Relaxed surfaces of CaRu2GeN (Cmcm)

Miller indices refer to the conventional cell with roughly a = 3.9 Å, b = 11.2 Å, c = 7.3 Å. A slab's termination, or an adsorbate's site, needn't be the most stable one. Unless it was free, the lattice is the bulk crystal's, which may come from another functional.

A (112) slab (6 Ca, 6 Ge, 6 N and 12 Ru atoms), relaxed in RPBE:
30
Lattice="5.9622 0 0 2.5079 10.3997 0 0 0 21.592" pbc="T T F"
Ge 1.678 0.63 7.607
Ru 2.977 2.768 7.684
Ca 4.864 5.402 8.136
N 4.707 2.642 8.192
N 5.948 7.826 8.154
Ru 4.231 8.563 8.193
Ca 7.075 10.336 8.304
Ru 7.703 7.255 8.474
Ge 1.858 4.738 8.728
Ru 6.423 2.529 8.809
Ru 1.743 0.214 10.105
Ge 2.867 8.504 10.308
Ca 3.605 2.809 10.673
Ru 2.982 5.97 10.672
N 3.454 0.107 10.796
N 4.708 5.307 10.796
Ru 6.434 4.643 10.92
Ca 5.812 7.804 10.919
Ge 0.587 2.11 11.284
Ru 5.165 0 11.487
Ru 2.994 8.084 12.783
Ge 1.596 5.875 12.864
Ru 1.713 3.359 13.118
Ca 2.341 0.277 13.288
Ru 5.186 2.05 13.399
N 3.469 2.787 13.438
N 4.709 7.971 13.4
Ca 4.553 5.211 13.456
Ru 6.44 7.845 13.908
Ge 7.739 9.984 13.985

A (112) slab with N added as an adsorbate (6 Ca, 6 Ge, 7 N and 12 Ru atoms), relaxed in RPBE with the first 16 atoms held:
31
Lattice="5.9622 0 0 2.5079 10.3997 0 0 0 21.592" pbc="T T F"
Ge 1.678 0.63 6.357
Ru 2.977 2.768 6.434
N 4.707 2.642 6.942
Ca 4.864 5.402 6.886
N 5.948 7.826 6.904
Ru 4.231 8.563 6.943
Ca 7.075 10.336 7.054
Ru 7.703 7.255 7.224
Ge 1.858 4.738 7.478
Ru 6.423 2.529 7.559
Ru 1.743 0.214 8.855
Ge 2.867 8.504 9.058
Ca 3.605 2.809 9.423
Ru 2.982 5.97 9.422
N 3.454 0.107 9.546
N 4.708 5.307 9.546
Ru 6.427 4.614 9.659
Ca 5.801 7.78 9.672
Ge 0.554 2.087 10.057
Ru 7.662 10.369 10.244
Ru 2.994 8.039 11.52
Ge 1.615 5.862 11.575
Ca 2.319 0.232 12
Ru 1.597 3.351 12.015
N 3.373 2.712 12.062
N 4.699 7.905 12.159
Ru 5.117 2.048 12.263
Ca 4.611 5.091 12.312
Ru 6.425 7.789 12.662
Ge 7.698 9.913 12.713
N 6.247 3.124 13.293
